Relaxed structures: GeH on GaSe

In the stack, the two sheets are strained by up to about 3% to share a cell.

The stack (Ga26Ge24H24Se26), relaxed in r2SCAN+rVV10:
100
Lattice="13.6901 0 0 -6.8451 11.856 0 0 0 25.3344" pbc="T T F"
Se 7.898 0.307 7.019
Se 4.212 1.216 7.019
Se 0.527 2.126 7.017
Se 10.529 3.04 7.019
Se 6.844 3.952 7.015
Se 3.161 4.861 7.019
Se -0.529 5.774 7.023
Se 9.473 6.687 7.019
Se 5.791 7.599 7.019
Se 2.106 8.512 7.023
Se -1.582 9.425 7.023
Se -5.268 10.335 7.017
Se 4.738 11.25 7.017
Ga -0.001 0 8.158
Ga 10.005 0.912 8.161
Ga 6.317 1.826 8.161
Ga 2.631 2.733 8.16
Ga -1.053 3.641 8.16
Ga 8.948 4.558 8.161
Ga 5.267 5.47 8.161
Ga 1.582 6.377 8.162
Ga -2.115 7.296 8.163
Ga 7.896 8.209 8.161
Ga 4.216 9.124 8.16
Ga 0.529 10.039 8.163
Ga -3.166 10.946 8.161
Ga 10.009 0.911 10.599
Ga 6.317 1.827 10.599
Ga 2.63 2.729 10.597
Ga -1.052 3.635 10.595
Ga 8.948 4.557 10.599
Ga 5.27 5.472 10.597
Ga 1.585 6.377 10.593
Ga -2.119 7.294 10.595
Ga 7.894 8.214 10.6
Ga 4.22 9.128 10.597
Ga 0.526 10.043 10.596
Ga -3.171 10.948 10.599
Ga 6.844 11.855 10.599
Se 7.894 0.308 11.746
Se 4.212 1.216 11.748
Se 0.531 2.125 11.746
Se 10.533 3.037 11.746
Se 3.165 4.866 11.735
Se -0.524 5.77 11.722
Se 9.473 6.682 11.744
Se 5.789 7.603 11.746
Se 2.101 8.517 11.726
Se -1.587 9.42 11.733
Se 6.845 3.953 11.751
Se -5.269 10.336 11.753
Se 4.738 11.251 11.751
H 2.59 0.17 14.508
H 9.439 0.17 14.51
H -0.836 2.146 14.511
H 6.014 2.145 14.508
H 2.587 4.117 14.516
H 9.433 4.124 14.51
H -0.835 6.101 14.521
H 6.014 6.094 14.51
H -4.254 8.078 14.511
H 2.595 8.07 14.519
H 6.015 10.048 14.508
H -0.827 10.054 14.515
Ge 2.595 0.171 16.045
Ge 9.441 0.171 16.046
Ge -0.83 2.148 16.048
Ge 6.018 2.146 16.045
Ge 9.439 4.124 16.046
Ge 6.017 6.097 16.047
Ge -4.25 8.077 16.047
Ge 6.018 10.05 16.045
Ge 2.593 4.121 16.051
Ge -0.829 6.101 16.056
Ge 2.596 8.073 16.054
Ge -0.825 10.052 16.051
Ge 0.313 0.171 16.804
Ge 7.159 0.171 16.806
Ge 3.736 2.146 16.805
Ge 10.58 2.148 16.805
Ge 0.312 4.123 16.807
Ge 7.158 4.122 16.805
Ge -3.11 6.1 16.807
Ge 3.736 6.097 16.807
Ge 0.314 8.075 16.808
Ge 7.158 8.074 16.804
Ge -3.108 10.051 16.805
Ge 3.736 10.05 16.806
H 0.309 0.17 18.341
H 7.155 0.171 18.343
H 3.733 2.145 18.343
H 10.576 2.146 18.342
H 0.308 4.121 18.344
H 7.154 4.121 18.342
H -3.116 6.098 18.344
H 3.733 6.096 18.344
H 0.31 8.075 18.345
H 7.154 8.073 18.342
H -3.113 10.051 18.342
H 3.733 10.051 18.343
